Relaxed structures: amorphous Ti55Bi45 oxide

A learned potential made each cell by melting and quenching, and DFT then relaxed it at 0 K.

A cell of the glass, with its volume free (Bi16O62Ti19), relaxed in r2SCAN+rVV10:
97
Lattice="11.0825 0 0 0 11.0825 0 0 0 11.0825" pbc="T T T"
Bi 4.951 10.658 0.061
Bi 8.221 5.342 0.603
O 9.849 6.679 0.641
O 2.217 6.759 0.613
O 0.058 0.629 0.804
Ti 8.048 8.611 0.894
O 7.932 1.721 1
O 10.327 3.672 0.991
Ti 9.825 1.904 1.133
O 6.707 9.789 1.19
O 2.774 1.21 1.383
Ti 2.86 8.399 1.469
Bi 0.538 5.711 1.597
Bi 4.204 3.242 1.654
O 5.34 1.187 1.807
O 1.227 8.876 1.957
O 3.969 9.91 2.093
O 9.215 9.356 2.177
O 7.713 7.307 2.314
O 2.722 4.753 2.374
O 3.97 7.354 2.58
Bi 7.171 0.544 2.692
Bi 0.179 10.456 2.929
O 9.687 1.52 2.954
Ti 3.69 0.551 3.067
O 5.438 4.312 3.225
O 3.62 2.367 3.531
Ti 8.866 8.049 3.615
Ti 3.239 5.908 3.689
Bi 7.501 4.4 3.823
Bi 5.209 8.707 3.868
O 2.211 11.036 3.897
O 9.672 6.39 3.999
O 1.671 6.713 3.985
O 7.469 2.309 4.158
O 5.19 0.196 4.362
O 10.43 9.055 4.607
Ti 9.333 1.674 4.835
O 7.661 8.422 4.856
O 4.844 6.857 4.954
O 0.055 1.586 5.232
O 8.69 0.1 5.319
Bi 4.667 3.431 5.262
O 3.264 4.918 5.302
O 0.453 4.441 5.437
O 3.643 9.185 5.361
Bi 0.022 6.554 5.526
O 6.636 4.575 5.702
O 9.265 3.019 6.173
Bi 2.384 10.838 6.237
Bi 6.078 0.761 6.307
Ti 9.771 9.789 6.32
Ti 0.266 3.01 6.4
Bi 6.891 6.731 6.477
Bi 3.318 7.377 6.55
O 8.909 5.649 7.039
O 9.821 8.132 7.045
O 4.039 0.981 7.053
O 1.87 2.474 7.24
O 6.075 9.959 7.2
O 0.064 10.564 7.171
O 4.88 3.291 7.791
Ti 8.795 4.03 7.784
O 5.018 7.245 7.757
O 2.691 9.249 7.796
O 8.662 10.407 7.864
O 10.651 3.664 8.141
Ti 3.312 2.398 8.357
O 7.598 2.693 8.363
O 7.469 7.914 8.363
O 6.589 5.42 8.599
Ti 7.115 9.787 8.654
O 2.274 6.915 8.912
Bi 9.515 7.306 9.091
Ti 5.325 4.324 9.281
Ti 2.02 8.847 9.402
Bi 10.376 10.691 9.362
O 3.288 4.075 9.463
Ti 5.894 7.197 9.466
O 0.176 8.652 9.451
O 6.807 0.382 9.727
O 3.499 1.374 9.849
O 9.065 4.665 9.757
O 5.745 8.974 9.836
O 1.581 10.679 9.837
O 1.037 2.4 10.042
Ti 10.771 3.649 10.032
Ti 7.526 2.028 10.056
Ti 2.67 5.74 10.148
O 9.47 2.038 10.218
O 4.66 5.977 10.274
O 8.761 9.186 10.286
O 0.883 5 10.546
O 6.188 3.319 10.559
O 7.293 7.029 10.825
O 3.271 8.941 10.808
Ti 1.861 1.052 10.886

A cell of the glass, with its volume free (Bi16O62Ti19), relaxed in r2SCAN+rVV10:
97
Lattice="11.2347 0 0 0 11.2347 0 0 0 11.2347" pbc="T T T"
O 3.469 10.09 0.13
O 10.121 7.821 0.276
Ti 10.508 9.611 0.31
Ti 4.741 0.261 0.434
Bi 5.972 8.021 0.428
O 7.239 6.302 0.454
O 6.361 10.578 0.462
O 0.849 5.579 0.695
Ti 2.767 6.042 0.793
O 9.828 0.012 0.895
O 5.414 1.942 0.897
O 3.237 4.095 0.877
Bi 5.604 4.151 1.083
Bi 7.652 1.305 1.234
O 9.507 4.663 1.246
O 0.701 3.059 1.545
O 4.543 6.575 1.47
Ti 0.073 7.098 1.511
Ti 10.846 1.493 1.653
O 1.897 7.535 1.726
Bi 2.253 9.854 2.003
O 1.107 0.607 2.306
O 11.05 9.142 2.269
Bi 2.602 2.481 2.433
O 4.17 11.161 2.427
O 7.227 3.212 2.507
O 6.113 8.321 2.61
O 9.534 2.131 2.673
Ti 8.921 4.027 2.828
O 10.798 6.548 3.084
O 6.858 0.684 3.206
Ti 4.849 7.107 3.269
O 4.78 3.28 3.532
O 3.244 5.81 3.555
O 8.128 5.54 3.694
O 3.719 8.421 3.831
Ti 6.257 2.295 4.046
Bi 5.39 10.404 3.99
O 10.198 4.252 4.131
Ti 10.678 9.492 4.077
O 1.864 3.603 4.216
O 9.861 10.994 4.331
O 5.618 6.013 4.596
Ti 9.674 6.283 4.601
Bi 1.908 7.248 4.556
O 9.71 8.143 4.829
O 1.134 9.619 4.948
O 5.384 1.118 5.236
O 7.321 3.282 5.164
Bi 3.792 4.526 5.203
Ti 0.399 3.952 5.27
Ti 7.014 5.106 5.475
O 11.162 5.855 5.694
O 10.943 2.421 5.931
O 2.368 1.154 6.131
O 3.776 10.168 6.063
O 8.433 6.017 6.162
O 2.985 6.518 6.246
Bi 9.453 0.719 6.263
Ti 1.988 10.677 6.34
O 1.447 4.15 6.916
O 5.932 4.774 6.946
O 0.123 11.142 6.97
Bi 4.621 0.571 7.245
O 9.061 9.845 7.154
Bi 7.497 8.452 7.547
O 6.509 10.686 7.706
Bi 1.055 2.091 7.763
Bi 10.025 5.556 7.947
Bi 10.832 9.075 8.136
Bi 2.407 5.717 8.225
O 9.887 1.815 8.386
O 0.612 6.72 8.388
O 9.296 7.523 8.36
O 2.415 10.619 8.351
O 3.339 2.528 8.528
Bi 6.511 3.605 8.722
O 7.786 5.247 9.054
O 7.04 8.905 9.608
Ti 6.719 10.766 9.584
O 5.07 0.335 9.754
O 9.967 10.136 9.803
O 0.646 0.723 9.895
Ti 9.918 0.948 9.909
O 7.995 0.763 9.972
O 1.436 3.702 10
O 4.882 4.045 10.079
O 10.141 4.97 10.101
Ti 2.156 11.012 10.122
Ti 3.22 3.028 10.208
O 3.054 6.558 10.44
Ti 8.37 5.119 10.889
O 7.42 3.572 11.023
O 3 1.352 11.053
O 10.213 2.337 11.16
Ti 0.053 4.02 11.212
O 1.05 9.77 11.17

A cell of the glass, with its volume free (Bi16O64Ti20), relaxed in r2SCAN+rVV10:
100
Lattice="11.0639 0 0 0 11.0639 0 0 0 11.0639" pbc="T T T"
O 1.635 4.392 0.197
O 5.553 10.558 0.209
O 10.862 1.973 0.284
O 10.863 8.742 0.28
O 3.95 5.712 0.487
O 8.241 4.221 0.672
Bi 6.427 3.104 1.059
O 7.616 1.236 1.169
O 10.678 5.105 1.427
O 1.214 11.029 1.424
O 5.358 7.555 1.458
Bi 8.721 5.998 1.69
O 9.741 0.205 1.823
Bi 7 8.962 1.761
Bi 3.927 10.806 1.79
Ti 0.258 1.436 2.022
Ti 0.054 9.554 1.955
O 2.07 6.307 2.081
Ti 1.432 4.531 2.198
O 4.553 1.689 2.339
Ti 4.387 5.847 2.369
O 1.557 2.587 2.542
O 5.945 4.9 2.545
O 3.322 4.364 2.844
O 1.354 8.711 2.787
Ti 8.524 1.375 2.891
O 9.591 8.99 2.914
O 9.945 2.502 3.065
O 7.16 2.686 3.052
O 5.804 10.088 3.079
O 7.417 7.543 3.302
O 8.662 5.155 3.631
O 0.539 4.824 3.828
O 4.021 6.922 3.834
O 0.085 10.871 3.947
Bi 3.49 2.47 4.036
Bi 1.704 7.063 4.133
O 2.845 0.174 4.195
O 8.365 0.187 4.244
Ti 6.929 4.054 4.364
Ti 9.654 9.842 4.543
Ti 10.048 4.004 4.597
Bi 8.348 7.005 5.139
O 10.446 8.014 5.075
O 5.514 3.197 5.224
O 6.327 5.746 5.231
Bi 6.027 10.356 5.171
Ti 1.498 10.737 5.195
O 8.258 3.46 5.368
O 10.78 2.647 5.574
Ti 4.843 6.696 5.592
O 4.948 8.593 5.669
O 7.951 9.258 5.688
O 1.81 9.018 5.82
O 10.008 5.317 5.938
O 3.292 5.707 5.973
O 4.364 1.2 6.335
O 2.195 3.068 6.408
O 10.432 10.131 6.393
O 1.5 0.779 6.701
Ti 0.284 8.3 6.791
Ti 5.68 2.537 7.013
O 1.05 6.614 7.042
O 7.201 1.528 7.082
Ti 0.445 2.375 7.164
Ti 2.429 4.756 7.263
O 5.198 6.848 7.506
Bi 8.633 10.584 7.494
Ti 3.135 1.615 7.579
Ti 10.463 5.695 7.67
O 9.753 7.512 7.689
O 3.958 3.527 7.819
O 6.678 3.894 7.752
O 0.592 4.202 7.873
Bi 3.879 8.653 7.866
O 9.905 1.705 7.99
Ti 8.288 2.859 8.084
O 9.11 4.547 8.389
Bi 6.975 6.036 8.443
O 5.527 9.901 8.404
O 3.124 10.866 8.529
O 0.697 8.911 8.633
O 5.027 1.663 8.87
O 1.746 2.121 8.928
O 2.778 5.432 9.017
O 9.067 9.544 9.368
Ti 10.376 8.259 9.579
Ti 4.815 0.023 9.654
O 7.964 2.336 9.746
O 10.778 6.34 9.719
O 5.652 5.227 9.907
Bi 1.48 0.261 9.958
Bi 3.865 3.85 10.023
O 3.878 8.032 10.021
O 6.912 7.437 10.231
Bi 10.551 4.111 10.558
Bi 9.043 0.696 10.763
Bi 1.974 6.603 10.813
Ti 5.236 7.021 10.751
O 3.318 0.642 10.887
